Relaxed structures: NiAl(110) on Ta-ended Ta2AlC(0001) (211 MAX structure)

The metal film is strained to fit the substrate, and the learned potential PET-MAD placed it. DFT then relaxed the substrate's upper half and the film's two nearest planes, with the rest of the film rigid.

The substrate's slab alone (16 Al, 16 C and 32 Ta atoms), relaxed in r2SCAN+rVV10:
64
Lattice="0 5.3151 0 -12.2747 0 0 0 0 31.3103" pbc="T T F"
Al -9.209 1.773 5.5
Al -6.14 1.773 5.5
Al -3.071 1.773 5.5
Al -0.003 1.773 5.5
Al -10.743 4.431 5.5
Al -7.674 4.431 5.5
Al -4.606 4.431 5.5
Al -1.537 4.431 5.5
Ta -10.746 0.889 7.719
Ta -7.677 0.889 7.719
Ta -4.609 0.889 7.719
Ta -1.54 0.889 7.719
Ta -9.212 3.547 7.719
Ta -6.143 3.547 7.719
Ta -3.074 3.547 7.719
Ta -0.006 3.547 7.719
C -9.209 0.002 8.976
C -6.14 0.002 8.976
C -3.072 0.002 8.976
C -0.003 0.002 8.976
C -10.743 2.659 8.976
C -7.675 2.659 8.976
C -4.606 2.659 8.976
C -1.537 2.659 8.976
Ta -9.206 1.772 10.237
Ta -6.137 1.772 10.237
Ta -3.069 1.772 10.237
Ta 0 1.772 10.237
Ta -10.74 4.429 10.237
Ta -7.672 4.429 10.237
Ta -4.603 4.429 10.237
Ta -1.534 4.429 10.237
Al -10.74 0.886 12.456
Al -7.672 0.886 12.456
Al -4.603 0.886 12.456
Al -1.534 0.886 12.456
Al -9.206 3.543 12.456
Al -6.137 3.543 12.456
Al -3.069 3.543 12.456
Al 0 3.543 12.456
Ta -12.273 1.771 14.699
Ta -9.204 1.771 14.699
Ta -6.135 1.771 14.699
Ta -3.067 1.771 14.699
Ta -10.739 4.429 14.699
Ta -7.67 4.429 14.699
Ta -4.601 4.429 14.699
Ta -1.532 4.429 14.699
C -10.738 2.657 15.964
C -7.67 2.657 15.964
C -4.601 2.657 15.964
C -1.532 2.657 15.964
C -12.273 5.314 15.964
C -9.204 5.314 15.964
C -6.135 5.314 15.964
C -3.067 5.314 15.964
Ta -10.738 0.885 17.164
Ta -7.669 0.885 17.164
Ta -4.6 0.885 17.164
Ta -1.532 0.885 17.164
Ta -12.272 3.542 17.164
Ta -9.203 3.542 17.164
Ta -6.135 3.542 17.164
Ta -3.066 3.542 17.164

The strained film alone (24 Al and 24 Ni atoms), relaxed in r2SCAN+rVV10:
48
Lattice="0 5.3151 0 -12.2747 0 0 0 0 31.3103" pbc="T T F"
Al -8.69 0.602 19.206
Al -4.599 0.602 19.206
Al -0.507 0.602 19.206
Al -8.69 3.259 19.206
Al -4.599 3.259 19.206
Al -0.507 3.259 19.206
Ni -10.736 1.931 19.421
Ni -6.645 1.931 19.421
Ni -2.553 1.931 19.421
Ni -10.736 4.588 19.421
Ni -6.645 4.588 19.421
Ni -2.553 4.588 19.421
Al -10.737 0.602 21.402
Al -6.645 0.602 21.402
Al -2.554 0.602 21.402
Ni -8.691 1.931 21.404
Ni -4.6 1.931 21.404
Ni -0.508 1.931 21.404
Al -10.737 3.259 21.402
Al -6.645 3.259 21.402
Al -2.554 3.259 21.402
Ni -8.691 4.588 21.404
Ni -4.6 4.588 21.404
Ni -0.508 4.588 21.404
Al -8.692 0.602 23.487
Al -4.6 0.602 23.487
Al -0.509 0.602 23.487
Ni -10.738 1.93 23.487
Ni -6.646 1.93 23.487
Ni -2.555 1.93 23.487
Al -8.692 3.259 23.487
Al -4.6 3.259 23.487
Al -0.509 3.259 23.487
Ni -10.738 4.588 23.487
Ni -6.646 4.588 23.487
Ni -2.555 4.588 23.487
Al -10.738 0.602 25.507
Al -6.646 0.602 25.507
Al -2.555 0.602 25.507
Ni -8.692 1.93 25.507
Ni -4.6 1.93 25.507
Ni -0.509 1.93 25.507
Al -10.738 3.259 25.507
Al -6.646 3.259 25.507
Al -2.555 3.259 25.507
Ni -8.692 4.588 25.507
Ni -4.6 4.588 25.507
Ni -0.509 4.588 25.507
